Relaxed structures from a DFT study of these cases:
- the reaction Hf* + pyridine(g) → Hf(py)* (py = pyridine) at a top Hf atom (originally bonded to 5 F and 1 O) on amorphous HfO2 with 6.7 F per nm²
- the reaction Hf(py)* + 4 F* → Hf vacancy + HfF4(py)(g) (py = pyridine) at a top Hf atom (originally bonded to 5 F and 1 O) on amorphous HfO2 with 6.7 F per nm²
- the reaction Hf* + 4 F* → Hf vacancy + HfF4(g) at a top Hf atom (originally bonded to 5 F and 1 O) on amorphous HfO2 with 6.7 F per nm²
- the reaction Hf* + 4 F* + pyridine(g) → Hf vacancy + HfF4(py)(g) (py = pyridine) at a top Hf atom (originally bonded to 5 F and 1 O) on amorphous HfO2 with 6.7 F per nm²
- a top Hf atom (originally bonded to 5 F and 1 O) carrying 1 py (py = pyridine) on amorphous HfO2 with 6.7 F per nm²

They can include metastable forms and reference structures, such as a clean host or a free molecule. Learned potentials proposed many of the starting structures, and made any amorphous part.

A slab (C5F8H11Hf28NO55), relaxed in r2SCAN+rVV10 with the first 49 atoms held:
108
Lattice="11.0452 0 0 -0.3012 10.8186 0 0 0 32.5" pbc="T T F"
H 3.936 6.808 6
O 4.147 7.473 6.655
H 0.503 1.544 7.021
H 2.618 3.776 7.005
O 1.034 0.885 7.479
O 1.971 3.436 7.627
H 6.892 8.544 7.691
O 1.544 9.102 7.869
O 9.528 8.735 8.066
Hf 3.057 7.979 8.209
H 4.377 10.627 8.22
O 2.018 6.307 8.3
O 4.565 9.685 8.312
O 6.901 8.257 8.61
Hf -0.088 9.996 8.559
O 10.165 4.413 8.75
Hf 2.333 1.742 8.914
O 4.261 1.958 8.916
Hf 1.026 4.792 8.981
H 6.879 6.044 8.958
O 9.872 0.572 9.287
O 6.962 5.309 9.578
O 7.571 2.533 9.751
Hf 8.725 8.243 9.782
O 1.72 0.124 9.932
Hf 5.617 9.168 10.042
O 1.548 3.061 10.13
Hf 8.717 4.309 10.109
O 3.958 7.954 10.117
Hf 5.618 2.347 10.356
O 9.403 6.454 10.389
O 10.53 9.066 10.431
O 5.564 0.263 10.567
Hf 8.797 1.012 10.78
O 7.66 9.826 10.836
O 0.983 5.385 10.872
O 5.046 4.194 10.951
O 6.887 7.56 10.973
O 9.74 2.813 11.216
Hf 6.206 5.764 11.69
O 1.466 8.172 11.661
Hf 0.733 10.249 11.7
Hf -0.152 6.857 11.828
Hf 0.517 3.438 11.92
O 7.726 4.499 11.956
O 4.279 2.079 12.061
O 6.846 1.814 12.203
Hf 3.387 7.977 12.179
O 5.192 9.052 12.168
O 9.977 0.195 12.25
O 1.015 1.505 12.369
O 4.183 6.153 12.353
O 10.297 5.043 12.617
O 2.793 10.208 12.596
Hf 5.137 0.32 12.702
Hf 7.373 8.715 12.746
Hf 4.02 3.979 12.793
O 9.405 8.118 12.802
O 2.033 4.164 13.187
O 6.858 6.843 13.387
Hf 7.404 3.177 13.607
O 5.78 4.369 13.622
O 6.634 10.434 13.566
O 0.412 9.884 13.683
O 0.394 6.875 13.941
Hf 10.771 1.074 13.996
O 2.985 8.098 14.212
O 8.848 1.781 14.29
O -0.021 3.146 14.261
O 3.761 2.829 14.516
Hf 10.298 5.14 14.6
O 4.343 0.187 14.726
Hf 2.194 10.085 14.658
O 8.309 4.741 14.752
Hf 10.137 8.588 14.752
O 7.91 8.682 14.896
O 1.569 1.142 15.083
O 6.497 1.879 15.096
Hf 1.916 3.333 15.135
Hf 7.91 0.195 15.193
Hf 7.479 6.609 15.25
O 9.607 10.51 15.328
Hf 1.937 6.851 15.406
O 3.367 5.327 15.46
O 9.485 6.82 15.631
F 5.504 7.198 15.732
O 0.858 5.046 15.835
O 0.997 8.675 15.828
Hf 4.711 1.834 15.962
F 5.257 3.698 16.786
F 2.838 2.74 16.859
F 6.796 5.611 16.93
F 7.262 0.013 17.003
Hf 4.611 5.676 16.974
F 3.06 7.197 17.11
F 4.458 0.651 17.481
H 4.851 8.949 17.468
C 5.268 8.59 18.399
F 3.79 5.007 18.56
N 5.352 7.262 18.554
H 5.586 10.538 19.184
C 5.686 9.48 19.375
C 5.869 6.778 19.694
H 5.902 5.699 19.786
C 6.222 8.976 20.548
C 6.319 7.599 20.71
H 6.561 9.645 21.33
H 6.73 7.161 21.61

A slab (C5F8H11Hf28NO55), relaxed in r2SCAN+rVV10 with the first 49 atoms held:
108
Lattice="11.0452 0 0 -0.3012 10.8186 0 0 0 32.5" pbc="T T F"
H 3.936 6.808 6
O 4.147 7.473 6.655
H 0.503 1.544 7.021
H 2.618 3.776 7.005
O 1.034 0.885 7.479
O 1.971 3.436 7.627
H 6.892 8.544 7.691
O 1.544 9.102 7.869
O 9.528 8.735 8.066
Hf 3.057 7.979 8.209
H 4.377 10.627 8.22
O 2.018 6.307 8.3
O 4.565 9.685 8.312
O 6.901 8.257 8.61
Hf -0.088 9.996 8.559
O 10.165 4.413 8.75
Hf 2.333 1.742 8.914
O 4.261 1.958 8.916
Hf 1.026 4.792 8.981
H 6.879 6.044 8.958
O 9.872 0.572 9.287
O 6.962 5.309 9.578
O 7.571 2.533 9.751
Hf 8.725 8.243 9.782
O 1.72 0.124 9.932
Hf 5.617 9.168 10.042
O 1.548 3.061 10.13
Hf 8.717 4.309 10.109
O 3.958 7.954 10.117
Hf 5.618 2.347 10.356
O 9.403 6.454 10.389
O 10.53 9.066 10.431
O 5.564 0.263 10.567
Hf 8.797 1.012 10.78
O 7.66 9.826 10.836
O 0.983 5.385 10.872
O 5.046 4.194 10.951
O 6.887 7.56 10.973
O 9.74 2.813 11.216
Hf 6.206 5.764 11.69
O 1.466 8.172 11.661
Hf 0.733 10.249 11.7
Hf -0.152 6.857 11.828
Hf 0.517 3.438 11.92
O 7.726 4.499 11.956
O 4.279 2.079 12.061
O 6.846 1.814 12.203
Hf 3.387 7.977 12.179
O 5.192 9.052 12.168
O 9.948 0.189 12.269
O 0.977 1.5 12.357
O 4.176 6.145 12.356
Hf 5.158 0.321 12.65
O 10.299 5.042 12.612
O 2.767 10.195 12.584
Hf 7.389 8.702 12.746
Hf 4.034 3.967 12.803
O 9.403 8.12 12.822
O 2.048 4.114 13.199
O 6.859 6.833 13.381
O 6.7 10.459 13.511
Hf 7.386 3.177 13.609
O 5.776 4.392 13.634
O 0.409 9.895 13.731
O 0.393 6.859 13.941
Hf 10.738 1.061 14.002
O 2.978 8.096 14.236
O 8.8 1.773 14.338
O -0.042 3.143 14.259
O 3.795 2.76 14.542
O 4.438 0.132 14.554
Hf 10.293 5.136 14.597
O 8.309 4.727 14.742
Hf 10.122 8.601 14.778
Hf 2.219 10.109 14.757
O 7.843 8.665 14.925
O 1.541 1.176 15.036
O 6.408 1.906 14.999
Hf 1.914 3.318 15.138
Hf 7.795 0.219 15.18
Hf 7.453 6.575 15.242
O 3.335 5.212 15.444
Hf 1.926 6.843 15.405
O 9.516 10.508 15.361
O 9.458 6.814 15.625
F 5.463 7.084 15.745
O 0.844 5.025 15.844
Hf 4.621 1.641 15.905
O 0.955 8.617 15.862
F 3.397 0.009 16.667
F 6.501 0.143 16.763
F 5.217 3.494 16.848
F 2.855 2.616 16.861
Hf 4.596 5.505 16.943
F 6.765 5.46 16.873
F 3.074 7.073 17.113
H 4.833 8.778 17.471
C 5.288 8.421 18.386
N 5.373 7.094 18.537
F 3.773 4.887 18.554
H 5.664 10.367 19.174
C 5.752 9.304 19.348
H 5.958 5.526 19.742
C 5.925 6.606 19.656
C 6.327 8.797 20.503
C 6.418 7.421 20.659
H 6.699 9.464 21.271
H 6.859 6.98 21.543

A slab (C5F8H11Hf28NO55), relaxed in r2SCAN+rVV10 with the first 49 atoms held:
108
Lattice="11.0452 0 0 -0.3012 10.8186 0 0 0 32.5" pbc="T T F"
H 3.936 6.808 6
O 4.147 7.473 6.655
H 0.503 1.544 7.021
H 2.618 3.776 7.005
O 1.034 0.885 7.479
O 1.971 3.436 7.627
H 6.892 8.544 7.691
O 1.544 9.102 7.869
O 9.528 8.735 8.066
Hf 3.057 7.979 8.209
H 4.377 10.627 8.22
O 2.018 6.307 8.3
O 4.565 9.685 8.312
O 6.901 8.257 8.61
Hf -0.088 9.996 8.559
O 10.165 4.413 8.75
Hf 2.333 1.742 8.914
O 4.261 1.958 8.916
Hf 1.026 4.792 8.981
H 6.879 6.044 8.958
O 9.872 0.572 9.287
O 6.962 5.309 9.578
O 7.571 2.533 9.751
Hf 8.725 8.243 9.782
O 1.72 0.124 9.932
Hf 5.617 9.168 10.042
O 1.548 3.061 10.13
Hf 8.717 4.309 10.109
O 3.958 7.954 10.117
Hf 5.618 2.347 10.356
O 9.403 6.454 10.389
O 10.53 9.066 10.431
O 5.564 0.263 10.567
Hf 8.797 1.012 10.78
O 7.66 9.826 10.836
O 0.983 5.385 10.872
O 5.046 4.194 10.951
O 6.887 7.56 10.973
O 9.74 2.813 11.216
Hf 6.206 5.764 11.69
O 1.466 8.172 11.661
Hf 0.733 10.249 11.7
Hf -0.152 6.857 11.828
Hf 0.517 3.438 11.92
O 7.726 4.499 11.956
O 4.279 2.079 12.061
O 6.846 1.814 12.203
Hf 3.387 7.977 12.179
O 5.192 9.052 12.168
O 9.945 0.168 12.274
O 0.967 1.47 12.343
O 4.182 6.125 12.324
Hf 5.163 0.308 12.623
O 10.302 5.037 12.591
O 2.775 10.186 12.562
Hf 4.065 4.014 12.824
O 9.414 8.113 12.789
Hf 7.376 8.676 12.771
O 2.101 3.82 13.136
O 6.813 6.843 13.451
O 6.686 10.463 13.494
Hf 7.442 3.139 13.606
O 5.795 4.321 13.703
O 0.435 9.911 13.74
O 0.416 6.869 13.899
Hf 10.768 1.057 13.991
O -0.062 3.142 14.224
O 3.017 8.134 14.237
O 8.835 1.709 14.278
O 4.428 0.118 14.524
Hf 10.266 5.15 14.569
Hf 10.093 8.585 14.741
Hf 2.222 10.087 14.749
O 8.338 4.641 14.788
O 3.22 5.215 14.827
O 7.911 8.762 14.854
O 6.52 1.851 15.044
O 1.599 1.245 15.079
O 3.963 2.902 15.082
Hf 1.868 3.34 15.104
Hf 7.894 0.114 15.15
Hf 1.921 6.842 15.349
Hf 7.381 6.432 15.388
O 9.609 10.517 15.397
O 9.438 6.8 15.508
O 0.816 5.041 15.781
F 5.255 6.598 15.756
O 1.007 8.614 15.849
Hf 4.886 1.362 16.005
F 6.455 4.71 16.446
Hf 4.407 4.764 16.381
F 3.104 10.808 16.703
F 6.198 10.813 16.706
F 3.025 6.429 17.03
F 2.657 3.743 17.058
F 7.374 7.208 17.177
F 5.005 2.83 17.441
H 5.612 7.003 18.222
N 4.613 5.243 18.651
C 5.2 6.392 19.015
H 3.622 3.541 19.252
C 4.095 4.449 19.599
C 5.309 6.773 20.342
H 5.806 7.703 20.585
C 4.156 4.77 20.942
C 4.777 5.951 21.323
H 3.719 4.101 21.671
H 4.844 6.227 22.368

A slab (C5F8H11Hf28NO55), relaxed in r2SCAN+rVV10 with the first 49 atoms held:
108
Lattice="11.0452 0 0 -0.3012 10.8186 0 0 0 32.5" pbc="T T F"
H 3.936 6.808 6
O 4.147 7.473 6.655
H 0.503 1.544 7.021
H 2.618 3.776 7.005
O 1.034 0.885 7.479
O 1.971 3.436 7.627
H 6.892 8.544 7.691
O 1.544 9.102 7.869
O 9.528 8.735 8.066
Hf 3.057 7.979 8.209
H 4.377 10.627 8.22
O 2.018 6.307 8.3
O 4.565 9.685 8.312
O 6.901 8.257 8.61
Hf -0.088 9.996 8.559
O 10.165 4.413 8.75
Hf 2.333 1.742 8.914
O 4.261 1.958 8.916
Hf 1.026 4.792 8.981
H 6.879 6.044 8.958
O 9.872 0.572 9.287
O 6.962 5.309 9.578
O 7.571 2.533 9.751
Hf 8.725 8.243 9.782
O 1.72 0.124 9.932
Hf 5.617 9.168 10.042
O 1.548 3.061 10.13
Hf 8.717 4.309 10.109
O 3.958 7.954 10.117
Hf 5.618 2.347 10.356
O 9.403 6.454 10.389
O 10.53 9.066 10.431
O 5.564 0.263 10.567
Hf 8.797 1.012 10.78
O 7.66 9.826 10.836
O 0.983 5.385 10.872
O 5.046 4.194 10.951
O 6.887 7.56 10.973
O 9.74 2.813 11.216
Hf 6.206 5.764 11.69
O 1.466 8.172 11.661
Hf 0.733 10.249 11.7
Hf -0.152 6.857 11.828
Hf 0.517 3.438 11.92
O 7.726 4.499 11.956
O 4.279 2.079 12.061
O 6.846 1.814 12.203
Hf 3.387 7.977 12.179
O 5.192 9.052 12.168
O 9.949 0.19 12.268
O 0.979 1.5 12.358
O 4.177 6.145 12.357
Hf 5.156 0.321 12.649
O 10.299 5.042 12.611
O 2.767 10.195 12.585
Hf 7.388 8.702 12.747
Hf 4.035 3.966 12.805
O 9.402 8.121 12.822
O 2.049 4.113 13.2
O 6.861 6.832 13.381
O 6.7 10.46 13.514
Hf 7.387 3.178 13.607
O 5.777 4.394 13.634
O 0.409 9.895 13.731
O 0.393 6.858 13.941
Hf 10.739 1.061 14.002
O 2.977 8.095 14.236
O 8.8 1.773 14.337
O -0.041 3.143 14.259
O 3.797 2.759 14.543
O 4.438 0.133 14.553
Hf 10.294 5.135 14.597
O 8.311 4.726 14.744
Hf 10.121 8.6 14.778
Hf 2.219 10.108 14.756
O 7.841 8.661 14.927
O 1.54 1.176 15.036
O 6.409 1.91 14.996
Hf 1.917 3.317 15.139
Hf 7.792 0.224 15.181
Hf 7.452 6.575 15.242
O 3.334 5.209 15.446
Hf 1.925 6.843 15.405
O 9.512 10.508 15.36
O 9.459 6.813 15.625
F 5.461 7.078 15.739
O 0.845 5.024 15.844
Hf 4.624 1.637 15.908
O 0.953 8.615 15.862
F 3.395 0.004 16.664
F 6.478 0.156 16.757
F 5.218 3.494 16.848
F 2.859 2.609 16.862
Hf 4.596 5.503 16.944
F 6.765 5.462 16.875
F 3.075 7.075 17.111
H 4.875 8.773 17.44
C 5.309 8.421 18.365
N 5.369 7.094 18.536
F 3.768 4.886 18.552
H 5.703 10.372 19.133
C 5.772 9.31 19.323
C 5.894 6.613 19.67
H 5.905 5.534 19.771
C 6.322 8.809 20.493
C 6.385 7.433 20.669
H 6.697 9.479 21.256
H 6.803 6.996 21.566
